Relaxed structures from a DFT study of these cases:
- a single W adatom on θ-TaN(0001), with a full layer of NH in the places of the next N
- a 2-atom W cluster on θ-TaN(0001), with a full layer of NH in the places of the next N
- a 3-atom W cluster on θ-TaN(0001), with a full layer of NH in the places of the next N
- a 4-atom W cluster on θ-TaN(0001), with a full layer of NH in the places of the next N
- a 5-atom W cluster on θ-TaN(0001), with a full layer of NH in the places of the next N
- a 6-atom W cluster on θ-TaN(0001), with a full layer of NH in the places of the next N

They can include metastable forms and reference structures, such as a clean host or a free molecule. Learned potentials proposed many of the starting structures, and made any amorphous part.

A slab (H12N48Ta48W, net moment 0.7 μB), relaxed in PBEsol with the first 36 atoms held:
109
Lattice="10.1499 0 0 -5.0749 8.79 0 0 0 29.4" pbc="T T F"
Ta 0 0 2
Ta 5.075 0 2
Ta 2.537 1.465 2
Ta 7.612 1.465 2
Ta 0 2.93 2
Ta 5.075 2.93 2
Ta -2.538 4.395 2
Ta 2.537 4.395 2
Ta 0 5.86 2
Ta 5.075 5.86 2
Ta -2.538 7.325 2
Ta 2.537 7.325 2
N 3.383 0 3.44
N 8.458 0 3.44
N 0.846 1.465 3.44
N 5.921 1.465 3.44
N -1.692 2.93 3.44
N 3.383 2.93 3.44
N 0.846 4.395 3.44
N 5.921 4.395 3.44
N -1.692 5.86 3.44
N 3.383 5.86 3.44
N -4.229 7.325 3.44
N 0.846 7.325 3.44
Ta 0 0 4.88
Ta 5.075 0 4.88
Ta 2.537 1.465 4.88
Ta 7.612 1.465 4.88
Ta 0 2.93 4.88
Ta 5.075 2.93 4.88
Ta -2.538 4.395 4.88
Ta 2.537 4.395 4.88
Ta 0 5.86 4.88
Ta 5.075 5.86 4.88
Ta -2.538 7.325 4.88
Ta 2.537 7.325 4.88
N 3.381 0.001 6.311
N 8.459 -0.001 6.312
N 0.846 1.463 6.314
N 5.92 1.467 6.307
N -1.692 2.93 6.308
N 3.382 2.929 6.311
N 0.846 4.394 6.307
N 5.919 4.398 6.31
N -1.692 5.86 6.31
N 3.385 5.86 6.31
N -4.23 7.325 6.314
N 0.846 7.326 6.307
Ta 5.075 0.002 7.753
Ta 2.535 1.464 7.76
Ta 7.613 1.467 7.754
Ta 0 2.925 7.757
Ta 5.074 2.932 7.757
Ta 2.537 4.394 7.756
Ta 7.61 4.395 7.757
Ta 0 5.858 7.753
Ta 5.076 5.863 7.767
Ta -2.538 7.324 7.758
Ta 2.538 7.322 7.756
Ta 5.076 8.786 7.764
N 3.383 0.004 9.164
N 0.841 1.457 9.166
N 5.923 1.464 9.154
N -1.688 2.941 9.162
N 3.377 2.92 9.167
N 0.833 4.389 9.159
N 5.912 4.4 9.167
N -1.694 5.857 9.151
N 3.382 5.857 9.163
N -4.217 7.333 9.184
N 0.854 7.332 9.157
N 3.39 8.789 9.166
Ta 10.106 0.014 10.637
Ta 2.543 1.499 10.63
Ta 7.608 1.477 10.603
Ta -0.014 2.936 10.615
Ta 5.068 2.929 10.62
Ta -2.546 4.413 10.618
Ta 2.525 4.39 10.611
Ta -0.001 5.863 10.606
Ta 5.067 5.852 10.647
Ta -2.473 7.324 10.618
Ta 2.536 7.326 10.619
Ta 0.018 8.782 10.6
N 5.924 1.471 11.85
N 0.85 7.322 11.84
N 8.414 0.025 11.854
N -1.696 2.939 11.852
N 3.385 2.949 11.861
N 0.837 4.388 11.852
N 5.912 4.378 11.852
N 3.338 5.839 11.851
N -1.681 5.857 11.861
N 3.48 0.088 12.041
N 0.881 1.413 12.047
N 5.554 7.199 12.226
H 4.131 0.447 12.769
H 0.525 2.08 12.757
W -3.37 8.519 12.774
H 8.381 0.095 12.871
H 6.01 1.504 12.867
H 3.377 2.981 12.88
H 8.402 2.968 12.87
H 5.92 4.413 12.871
H 0.832 4.461 12.869
H -1.656 5.846 12.883
H 3.31 5.793 12.872
H 0.839 7.315 12.86
H 4.774 7.263 12.943

A slab (H12N48Ta48W, net moment 1.8 μB), relaxed in PBEsol with the first 36 atoms held:
109
Lattice="10.1499 0 0 -5.0749 8.79 0 0 0 29.4" pbc="T T F"
Ta 0 0 2
Ta 5.075 0 2
Ta 2.537 1.465 2
Ta 7.612 1.465 2
Ta 0 2.93 2
Ta 5.075 2.93 2
Ta -2.538 4.395 2
Ta 2.537 4.395 2
Ta 0 5.86 2
Ta 5.075 5.86 2
Ta -2.538 7.325 2
Ta 2.537 7.325 2
N 3.383 0 3.44
N 8.458 0 3.44
N 0.846 1.465 3.44
N 5.921 1.465 3.44
N -1.692 2.93 3.44
N 3.383 2.93 3.44
N 0.846 4.395 3.44
N 5.921 4.395 3.44
N -1.692 5.86 3.44
N 3.383 5.86 3.44
N -4.229 7.325 3.44
N 0.846 7.325 3.44
Ta 0 0 4.88
Ta 5.075 0 4.88
Ta 2.537 1.465 4.88
Ta 7.612 1.465 4.88
Ta 0 2.93 4.88
Ta 5.075 2.93 4.88
Ta -2.538 4.395 4.88
Ta 2.537 4.395 4.88
Ta 0 5.86 4.88
Ta 5.075 5.86 4.88
Ta -2.538 7.325 4.88
Ta 2.537 7.325 4.88
N 3.386 0 6.313
N 8.456 0 6.314
N 0.846 1.465 6.309
N 5.921 1.464 6.314
N 3.383 2.931 6.309
N 8.457 2.928 6.313
N 0.845 4.395 6.309
N 5.92 4.395 6.309
N -1.692 5.859 6.309
N 3.382 5.862 6.313
N -4.229 7.325 6.309
N 0.846 7.326 6.314
Ta 5.078 0 7.762
Ta 10.148 0 7.755
Ta 2.539 1.466 7.755
Ta 7.611 1.462 7.762
Ta 0 2.927 7.755
Ta 5.075 2.929 7.755
Ta 2.535 4.396 7.755
Ta 7.61 4.394 7.755
Ta 0 5.861 7.755
Ta 5.075 5.862 7.755
Ta -2.536 7.324 7.755
Ta 2.536 7.327 7.762
N 3.395 0 9.172
N 8.454 0 9.169
N 0.854 1.456 9.159
N 5.923 1.462 9.169
N 3.387 2.942 9.159
N 8.452 2.92 9.172
N 0.834 4.393 9.159
N 5.909 4.398 9.159
N -1.688 5.849 9.159
N 3.377 5.87 9.172
N -4.221 7.334 9.159
N 0.847 7.328 9.169
Ta 0.027 0 10.605
Ta 5.04 0 10.635
Ta 2.545 1.467 10.614
Ta 7.63 1.495 10.635
Ta -0.003 2.922 10.614
Ta 5.061 2.953 10.605
Ta 2.532 4.401 10.615
Ta 7.607 4.389 10.614
Ta -0.014 5.837 10.605
Ta 5.072 5.868 10.614
Ta -2.53 7.323 10.614
Ta 2.555 7.295 10.635
N 3.363 0 11.864
N 0.859 1.467 11.851
N -1.681 2.948 11.864
N 3.375 2.941 11.851
N 0.841 4.383 11.851
N 5.916 4.408 11.851
N -1.7 5.85 11.851
N 3.393 5.843 11.864
N -4.216 7.323 11.852
N 8.521 -0.001 12.022
N 5.889 1.52 12.022
N 0.815 7.27 12.022
H 5.471 2.245 12.659
H 0.401 6.544 12.66
H 4.283 8.785 12.658
W 6.766 0.001 12.833
H 3.352 0.001 12.885
H 0.906 1.493 12.871
H -1.676 2.957 12.885
H 3.329 2.969 12.871
H 0.839 4.328 12.871
H 5.914 4.462 12.871
H -1.745 5.822 12.871
H 3.4 5.833 12.885
H -4.168 7.298 12.871

A slab (H12N48Ta48W), relaxed in PBEsol with the first 36 atoms held:
109
Lattice="10.1499 0 0 -5.0749 8.79 0 0 0 29.4" pbc="T T F"
Ta 0 0 2
Ta 5.075 0 2
Ta 2.537 1.465 2
Ta 7.612 1.465 2
Ta 0 2.93 2
Ta 5.075 2.93 2
Ta -2.538 4.395 2
Ta 2.537 4.395 2
Ta 0 5.86 2
Ta 5.075 5.86 2
Ta -2.538 7.325 2
Ta 2.537 7.325 2
N 3.383 0 3.44
N 8.458 0 3.44
N 0.846 1.465 3.44
N 5.921 1.465 3.44
N -1.692 2.93 3.44
N 3.383 2.93 3.44
N 0.846 4.395 3.44
N 5.921 4.395 3.44
N -1.692 5.86 3.44
N 3.383 5.86 3.44
N -4.229 7.325 3.44
N 0.846 7.325 3.44
Ta 0 0 4.88
Ta 5.075 0 4.88
Ta 2.537 1.465 4.88
Ta 7.612 1.465 4.88
Ta 0 2.93 4.88
Ta 5.075 2.93 4.88
Ta -2.538 4.395 4.88
Ta 2.537 4.395 4.88
Ta 0 5.86 4.88
Ta 5.075 5.86 4.88
Ta -2.538 7.325 4.88
Ta 2.537 7.325 4.88
N 3.381 0 6.307
N 8.458 0.001 6.31
N 0.843 1.465 6.311
N 5.922 1.467 6.307
N 3.383 2.93 6.309
N 8.457 2.93 6.31
N 0.845 4.393 6.309
N 5.922 4.397 6.311
N -1.693 5.86 6.31
N 3.385 5.86 6.309
N -4.229 7.326 6.311
N 0.848 7.321 6.307
Ta 0.001 8.787 7.742
Ta -0.001 0 7.763
Ta 2.536 1.465 7.754
Ta 7.611 1.466 7.762
Ta -0.002 2.93 7.761
Ta 5.075 2.931 7.755
Ta -2.537 4.395 7.763
Ta 2.539 4.393 7.756
Ta -0.003 5.857 7.756
Ta 5.076 5.862 7.761
Ta -2.538 7.326 7.762
Ta 2.541 7.326 7.756
N 3.391 0.012 9.14
N 5.906 1.464 9.14
N 0.846 7.325 9.147
N 8.456 0.009 9.166
N 0.855 1.465 9.17
N 3.387 2.924 9.152
N 8.456 2.922 9.17
N 0.853 4.398 9.162
N 5.916 4.387 9.17
N -1.699 5.866 9.166
N 3.377 5.855 9.162
N -4.222 7.323 9.17
Ta 2.521 1.474 10.617
Ta 7.587 1.465 10.643
Ta 0.002 2.928 10.622
Ta 5.076 2.949 10.617
Ta 2.533 4.403 10.611
Ta 7.611 4.391 10.625
Ta -0.001 5.862 10.612
Ta 5.075 5.857 10.621
Ta -2.525 7.347 10.643
Ta 2.536 7.327 10.612
Ta -5.072 8.789 10.625
Ta 0.018 8.759 10.571
N 0.845 4.395 11.849
N -1.688 5.851 11.849
N 3.383 5.86 11.849
N 0.864 7.293 11.829
N 3.388 8.782 11.849
N 5.943 1.43 11.95
N 0.832 1.467 11.855
N -1.689 2.931 11.852
N 5.926 4.408 11.855
N 5.918 7.324 11.852
N -1.673 8.753 11.949
N 3.397 2.906 11.98
H 3.012 3.571 12.679
H 0.802 7.401 12.842
H 8.426 0.004 12.868
W 4.316 1.315 12.874
H 0.856 1.46 12.876
H 8.448 2.909 12.872
H 0.802 4.434 12.868
H 5.92 4.384 12.876
H -1.679 5.891 12.868
H 3.372 5.917 12.868
H -4.206 7.324 12.872
H 4.875 0.342 14.226
H 3.828 2.155 14.366

A slab (H12N48Ta48W, net moment 4.8 μB), relaxed in r2SCAN+rVV10 with the first 36 atoms held:
109
Lattice="10.1499 0 0 -5.0749 8.79 0 0 0 29.4" pbc="T T F"
Ta 0 0 2
Ta 5.075 0 2
Ta 2.537 1.465 2
Ta 7.612 1.465 2
Ta 0 2.93 2
Ta 5.075 2.93 2
Ta -2.538 4.395 2
Ta 2.537 4.395 2
Ta 0 5.86 2
Ta 5.075 5.86 2
Ta -2.538 7.325 2
Ta 2.537 7.325 2
N 3.383 0 3.44
N 8.458 0 3.44
N 0.846 1.465 3.44
N 5.921 1.465 3.44
N -1.692 2.93 3.44
N 3.383 2.93 3.44
N 0.846 4.395 3.44
N 5.921 4.395 3.44
N -1.692 5.86 3.44
N 3.383 5.86 3.44
N -4.229 7.325 3.44
N 0.846 7.325 3.44
Ta 0 0 4.88
Ta 5.075 0 4.88
Ta 2.537 1.465 4.88
Ta 7.612 1.465 4.88
Ta 0 2.93 4.88
Ta 5.075 2.93 4.88
Ta -2.538 4.395 4.88
Ta 2.537 4.395 4.88
Ta 0 5.86 4.88
Ta 5.075 5.86 4.88
Ta -2.538 7.325 4.88
Ta 2.537 7.325 4.88
N 3.381 0.001 6.316
N 8.459 -0.001 6.317
N 0.846 1.463 6.319
N 5.92 1.466 6.313
N -1.692 2.93 6.313
N 3.383 2.929 6.317
N 0.846 4.394 6.313
N 5.919 4.398 6.316
N -1.692 5.86 6.316
N 3.385 5.86 6.316
N -4.229 7.326 6.319
N 0.846 7.326 6.313
Ta 5.075 0.002 7.764
Ta 2.536 1.463 7.771
Ta 7.613 1.467 7.764
Ta 0 2.926 7.769
Ta 5.074 2.932 7.769
Ta 2.537 4.395 7.767
Ta 7.61 4.396 7.769
Ta 0 5.858 7.764
Ta 5.076 5.862 7.779
Ta -2.539 7.325 7.771
Ta 2.538 7.323 7.767
Ta -5.073 8.786 7.775
N 3.381 0.004 9.182
N 8.465 -0.001 9.182
N 0.843 1.455 9.184
N 5.923 1.463 9.17
N -1.687 2.941 9.178
N 3.377 2.92 9.183
N 0.833 4.389 9.175
N 5.913 4.4 9.184
N -1.694 5.857 9.168
N 3.383 5.857 9.179
N -4.218 7.334 9.201
N 0.853 7.331 9.173
Ta 7.609 1.477 10.625
Ta -0.012 2.933 10.638
Ta 5.07 2.929 10.643
Ta -2.546 4.413 10.641
Ta 2.525 4.39 10.633
Ta -0.002 5.862 10.63
Ta -2.477 7.323 10.647
Ta 2.534 7.324 10.642
Ta 0.018 8.782 10.624
Ta 10.102 0.013 10.659
Ta 2.543 1.5 10.653
Ta 5.066 5.853 10.671
N 8.411 0.024 11.879
N 5.925 1.471 11.873
N -1.694 2.937 11.877
N 3.386 2.95 11.887
N 0.836 4.387 11.877
N 5.911 4.381 11.877
N 3.337 5.838 11.875
N -1.681 5.854 11.891
N 0.848 7.323 11.866
N 3.492 0.097 12.093
N 0.886 1.395 12.095
N 5.565 7.206 12.27
H 4.099 0.504 12.817
H 0.54 2.049 12.803
W -3.346 8.509 12.829
H 8.368 0.096 12.888
H 6.012 1.498 12.882
H 3.378 2.991 12.898
H 8.406 2.963 12.888
H 5.921 4.412 12.889
H 0.831 4.455 12.886
H -1.644 5.831 12.903
H 3.305 5.789 12.887
H 0.831 7.321 12.878
H 4.798 7.258 12.978

A slab (H12N48Ta48W, net moment 0.9 μB), relaxed in RPBE with the first 36 atoms held:
109
Lattice="10.1499 0 0 -5.0749 8.79 0 0 0 29.4" pbc="T T F"
Ta 0 0 2
Ta 5.075 0 2
Ta 2.537 1.465 2
Ta 7.612 1.465 2
Ta 0 2.93 2
Ta 5.075 2.93 2
Ta -2.538 4.395 2
Ta 2.537 4.395 2
Ta 0 5.86 2
Ta 5.075 5.86 2
Ta -2.538 7.325 2
Ta 2.537 7.325 2
N 3.383 0 3.44
N 8.458 0 3.44
N 0.846 1.465 3.44
N 5.921 1.465 3.44
N -1.692 2.93 3.44
N 3.383 2.93 3.44
N 0.846 4.395 3.44
N 5.921 4.395 3.44
N -1.692 5.86 3.44
N 3.383 5.86 3.44
N -4.229 7.325 3.44
N 0.846 7.325 3.44
Ta 0 0 4.88
Ta 5.075 0 4.88
Ta 2.537 1.465 4.88
Ta 7.612 1.465 4.88
Ta 0 2.93 4.88
Ta 5.075 2.93 4.88
Ta -2.538 4.395 4.88
Ta 2.537 4.395 4.88
Ta 0 5.86 4.88
Ta 5.075 5.86 4.88
Ta -2.538 7.325 4.88
Ta 2.537 7.325 4.88
N 3.381 0.001 6.338
N 8.46 -0.001 6.339
N 0.846 1.463 6.341
N 5.92 1.466 6.335
N -1.692 2.93 6.335
N 3.382 2.929 6.339
N 0.846 4.394 6.334
N 5.919 4.397 6.338
N -1.692 5.86 6.337
N 3.385 5.86 6.338
N -4.23 7.326 6.34
N 0.846 7.326 6.334
Ta 5.075 0.002 7.808
Ta 2.536 1.463 7.816
Ta 7.613 1.466 7.808
Ta 0 2.926 7.813
Ta 5.074 2.932 7.813
Ta 2.537 4.394 7.812
Ta 7.61 4.395 7.813
Ta 0 5.858 7.808
Ta 5.075 5.862 7.824
Ta -2.539 7.326 7.813
Ta 2.539 7.323 7.811
Ta -5.073 8.786 7.821
N 3.38 0.004 9.243
N 0.842 1.455 9.25
N 5.923 1.463 9.235
N -1.687 2.941 9.243
N 0.833 4.389 9.24
N -1.695 5.86 9.233
N 3.384 5.857 9.246
N 0.852 7.331 9.239
N 3.393 8.789 9.25
N 3.376 2.918 9.25
N 5.912 4.402 9.251
N -4.217 7.334 9.262
Ta 2.54 1.495 10.749
Ta 7.61 1.477 10.71
Ta -0.013 2.933 10.725
Ta 5.069 2.929 10.73
Ta -2.547 4.414 10.727
Ta 2.524 4.388 10.719
Ta -0.004 5.862 10.715
Ta -2.482 7.327 10.732
Ta 2.536 7.324 10.728
Ta 0.015 8.783 10.711
Ta 10.11 0.008 10.758
Ta 5.069 5.859 10.768
N 8.409 0.025 11.989
N 5.927 1.472 11.981
N -1.695 2.937 11.986
N 3.385 2.95 11.997
N 0.835 4.386 11.985
N 5.912 4.377 11.989
N 3.331 5.834 11.986
N -1.683 5.857 11.999
N 0.849 7.321 11.973
N 3.499 0.088 12.223
N 0.885 1.394 12.235
N 5.553 7.189 12.432
H 4.109 0.507 12.945
H 0.532 2.062 12.934
H 8.359 0.096 13.002
H 6.015 1.498 12.996
H 3.38 2.998 13.014
H 8.405 2.964 13.002
H 5.924 4.402 13.007
H 0.83 4.458 13.001
H -1.649 5.833 13.017
H 3.291 5.786 13.003
H 0.832 7.318 12.991
W -3.346 8.505 12.972
H 4.777 7.248 13.139

A slab (H12N48Ta48W2, net moment 1.4 μB), relaxed in PBEsol with the first 36 atoms held:
110
Lattice="10.1499 0 0 -5.0749 8.79 0 0 0 29.4" pbc="T T F"
Ta 0 0 2
Ta 5.075 0 2
Ta 2.537 1.465 2
Ta 7.612 1.465 2
Ta 0 2.93 2
Ta 5.075 2.93 2
Ta -2.538 4.395 2
Ta 2.537 4.395 2
Ta 0 5.86 2
Ta 5.075 5.86 2
Ta -2.538 7.325 2
Ta 2.537 7.325 2
N 3.383 0 3.44
N 8.458 0 3.44
N 0.846 1.465 3.44
N 5.921 1.465 3.44
N -1.692 2.93 3.44
N 3.383 2.93 3.44
N 0.846 4.395 3.44
N 5.921 4.395 3.44
N -1.692 5.86 3.44
N 3.383 5.86 3.44
N -4.229 7.325 3.44
N 0.846 7.325 3.44
Ta 0 0 4.88
Ta 5.075 0 4.88
Ta 2.537 1.465 4.88
Ta 7.612 1.465 4.88
Ta 0 2.93 4.88
Ta 5.075 2.93 4.88
Ta -2.538 4.395 4.88
Ta 2.537 4.395 4.88
Ta 0 5.86 4.88
Ta 5.075 5.86 4.88
Ta -2.538 7.325 4.88
Ta 2.537 7.325 4.88
N 3.382 0.001 6.307
N 0.842 1.469 6.314
N 5.924 1.466 6.308
N -1.688 2.93 6.317
N 3.381 2.935 6.314
N 0.846 4.394 6.318
N 5.922 4.395 6.312
N -1.691 5.857 6.313
N 3.381 5.857 6.317
N 0.848 7.323 6.313
N 5.918 7.322 6.308
N 3.382 8.789 6.312
Ta 5.077 0 7.743
Ta -2.539 7.323 7.743
Ta 2.535 1.469 7.751
Ta 7.617 1.466 7.757
Ta 0.001 2.934 7.773
Ta 5.075 2.929 7.751
Ta -2.535 4.392 7.761
Ta 2.533 4.396 7.773
Ta 0.001 5.858 7.756
Ta 5.071 5.857 7.757
Ta 2.539 7.321 7.761
Ta -5.075 8.789 7.751
N 3.377 0.01 9.153
N 0.838 1.468 9.168
N 5.927 1.458 9.153
N -1.678 2.93 9.178
N 3.384 2.938 9.168
N 0.841 4.404 9.211
N 5.935 4.398 9.171
N 3.376 5.848 9.178
N -1.697 5.856 9.153
N 0.852 7.328 9.153
N 5.923 7.316 9.153
N 3.373 8.778 9.171
Ta 5.061 0.017 10.584
Ta 2.544 1.454 10.607
Ta 7.628 1.45 10.615
Ta 5.096 2.92 10.599
Ta 7.597 4.388 10.644
Ta 5.079 5.839 10.615
Ta -0.047 5.941 10.595
Ta -2.546 7.346 10.584
Ta 2.55 7.334 10.645
Ta 5.073 8.767 10.599
Ta 0.025 2.89 10.676
Ta 2.56 4.353 10.676
N 3.381 0.002 11.833
N 5.932 1.463 11.846
N 5.917 7.314 11.847
N 8.477 0.003 11.86
N 0.854 1.386 11.851
N 3.447 2.884 11.851
N 5.909 4.38 11.86
N 8.459 2.908 11.992
N 3.401 5.848 11.994
N -1.788 5.92 12
N 0.842 7.44 12.001
N 1.143 3.88 12.356
H 8.082 2.457 12.843
H 3.986 5.95 12.84
H -2.182 6.491 12.783
H 0.547 8.06 12.79
H 3.366 0.03 12.855
H 0.793 1.295 12.866
H 5.882 1.49 12.868
H 3.559 2.89 12.866
H 1.573 3.137 12.933
H 5.922 4.369 12.881
W -0.691 4.596 12.901
W 1.44 5.826 12.899
H -4.232 7.371 12.868
H 3.404 8.774 12.882

A slab (H12N48Ta48W2, net moment 2.8 μB), relaxed in PBEsol with the first 36 atoms held:
110
Lattice="10.1499 0 0 -5.0749 8.79 0 0 0 29.4" pbc="T T F"
Ta 0 0 2
Ta 5.075 0 2
Ta 2.537 1.465 2
Ta 7.612 1.465 2
Ta 0 2.93 2
Ta 5.075 2.93 2
Ta -2.538 4.395 2
Ta 2.537 4.395 2
Ta 0 5.86 2
Ta 5.075 5.86 2
Ta -2.538 7.325 2
Ta 2.537 7.325 2
N 3.383 0 3.44
N 8.458 0 3.44
N 0.846 1.465 3.44
N 5.921 1.465 3.44
N -1.692 2.93 3.44
N 3.383 2.93 3.44
N 0.846 4.395 3.44
N 5.921 4.395 3.44
N -1.692 5.86 3.44
N 3.383 5.86 3.44
N -4.229 7.325 3.44
N 0.846 7.325 3.44
Ta 0 0 4.88
Ta 5.075 0 4.88
Ta 2.537 1.465 4.88
Ta 7.612 1.465 4.88
Ta 0 2.93 4.88
Ta 5.075 2.93 4.88
Ta -2.538 4.395 4.88
Ta 2.537 4.395 4.88
Ta 0 5.86 4.88
Ta 5.075 5.86 4.88
Ta -2.538 7.325 4.88
Ta 2.537 7.325 4.88
N 3.382 -0.001 6.308
N 8.457 0.002 6.312
N 0.846 1.465 6.308
N 5.921 1.466 6.311
N 3.385 2.93 6.312
N 8.457 2.93 6.311
N 0.846 4.395 6.308
N 5.921 4.394 6.311
N -1.693 5.858 6.312
N 3.382 5.861 6.308
N -4.229 7.326 6.308
N 0.846 7.324 6.308
Ta -0.001 0.003 7.756
Ta 5.075 0 7.755
Ta 2.54 1.464 7.756
Ta 7.611 1.468 7.761
Ta 0 2.93 7.755
Ta 5.078 2.93 7.761
Ta 2.54 4.396 7.756
Ta 7.611 4.392 7.761
Ta -0.001 5.857 7.756
Ta 5.075 5.86 7.755
Ta -2.54 7.323 7.756
Ta 2.535 7.327 7.756
N 8.45 0.013 9.17
N 0.852 1.473 9.159
N 5.921 1.466 9.165
N 3.399 2.93 9.17
N 8.456 2.93 9.165
N 0.852 4.387 9.159
N 5.921 4.394 9.166
N -1.7 5.847 9.17
N 3.387 5.87 9.159
N 0.835 7.323 9.159
N 5.91 7.327 9.159
N -1.688 8.78 9.159
Ta -0.005 0.008 10.616
Ta 7.626 1.441 10.631
Ta 2.547 1.464 10.616
Ta 0.025 2.93 10.605
Ta 5.047 2.93 10.632
Ta -2.524 4.419 10.632
Ta 2.547 4.395 10.616
Ta -0.004 5.852 10.615
Ta 5.062 5.882 10.605
Ta -2.543 7.317 10.616
Ta 2.532 7.333 10.616
Ta -0.013 8.768 10.605
N 0.855 1.461 11.85
N 0.855 4.399 11.85
N 3.375 5.866 11.85
N -4.231 7.335 11.85
N 0.844 7.315 11.85
N -1.7 8.784 11.85
N 3.36 2.93 11.858
N -1.68 5.88 11.858
N 3.394 8.77 11.858
N 5.901 1.431 11.997
N -1.653 2.93 11.997
N 5.902 4.428 11.998
H 5.492 0.722 12.645
H -0.835 2.929 12.645
H 5.492 5.137 12.645
H 8.452 0.011 12.879
H 0.897 1.441 12.87
H 3.395 2.93 12.879
H 0.896 4.419 12.87
H -1.698 5.85 12.879
H 3.337 5.892 12.87
H 0.842 7.269 12.87
H -4.233 7.381 12.87
H -1.737 8.759 12.87
W 6.767 2.929 12.977
W 6.764 2.934 15.25

A slab (H12N48Ta48W2, net moment 2.8 μB), relaxed in PBEsol with the first 36 atoms held:
110
Lattice="10.1499 0 0 -5.0749 8.79 0 0 0 29.4" pbc="T T F"
Ta 0 0 2
Ta 5.075 0 2
Ta 2.537 1.465 2
Ta 7.612 1.465 2
Ta 0 2.93 2
Ta 5.075 2.93 2
Ta -2.538 4.395 2
Ta 2.537 4.395 2
Ta 0 5.86 2
Ta 5.075 5.86 2
Ta -2.538 7.325 2
Ta 2.537 7.325 2
N 3.383 0 3.44
N 8.458 0 3.44
N 0.846 1.465 3.44
N 5.921 1.465 3.44
N -1.692 2.93 3.44
N 3.383 2.93 3.44
N 0.846 4.395 3.44
N 5.921 4.395 3.44
N -1.692 5.86 3.44
N 3.383 5.86 3.44
N -4.229 7.325 3.44
N 0.846 7.325 3.44
Ta 0 0 4.88
Ta 5.075 0 4.88
Ta 2.537 1.465 4.88
Ta 7.612 1.465 4.88
Ta 0 2.93 4.88
Ta 5.075 2.93 4.88
Ta -2.538 4.395 4.88
Ta 2.537 4.395 4.88
Ta 0 5.86 4.88
Ta 5.075 5.86 4.88
Ta -2.538 7.325 4.88
Ta 2.537 7.325 4.88
N 3.383 -0.001 6.309
N 8.458 0.001 6.309
N 0.845 1.465 6.309
N 5.92 1.467 6.312
N -1.691 2.93 6.309
N 3.384 2.931 6.311
N 0.847 4.395 6.312
N 5.919 4.395 6.311
N -1.691 5.86 6.308
N 3.384 5.859 6.311
N 0.845 7.326 6.309
N 5.92 7.324 6.312
Ta 5.072 0.002 7.756
Ta 2.537 1.465 7.755
Ta 7.612 1.468 7.756
Ta 0.003 2.929 7.756
Ta 5.073 2.932 7.761
Ta -2.538 4.395 7.755
Ta 2.54 4.395 7.761
Ta 0.003 5.861 7.756
Ta 5.073 5.857 7.761
Ta -2.538 7.322 7.756
Ta 2.537 7.325 7.755
Ta 5.072 8.788 7.756
N 8.447 0.002 9.159
N 0.85 1.455 9.159
N 5.913 1.478 9.17
N -1.685 2.939 9.159
N 3.384 2.932 9.165
N 0.861 4.395 9.17
N 5.919 4.395 9.165
N -1.685 5.851 9.159
N 3.384 5.859 9.165
N 0.85 7.335 9.159
N 5.913 7.312 9.17
N -1.703 8.788 9.159
Ta 5.07 0.008 10.616
Ta 2.525 1.443 10.605
Ta 7.608 1.473 10.616
Ta 0.009 2.93 10.616
Ta 5.089 2.906 10.632
Ta -2.512 4.395 10.605
Ta 2.51 4.395 10.632
Ta 0.009 5.861 10.616
Ta 5.088 5.884 10.632
Ta -2.542 7.317 10.616
Ta 2.525 7.347 10.605
Ta 5.07 8.782 10.616
N 8.457 0.011 11.85
N 0.837 1.459 11.85
N -1.682 2.926 11.85
N -1.682 5.864 11.85
N 0.837 7.332 11.85
N -1.693 8.78 11.85
N 5.933 1.445 11.858
N 0.822 4.395 11.858
N -4.218 7.346 11.858
N 3.364 2.896 11.997
N 5.96 4.395 11.998
N 3.364 5.894 11.997
H 2.955 2.189 12.647
H 6.776 4.395 12.647
H 2.955 6.601 12.647
H 8.453 0.055 12.87
H 0.799 1.433 12.869
H 5.914 1.475 12.879
H -1.642 2.905 12.87
H 0.857 4.395 12.879
H -1.642 5.883 12.87
H 5.914 7.314 12.879
H 0.799 7.356 12.87
H -1.697 8.734 12.869
W 4.229 4.395 12.975
W 4.229 4.395 15.249
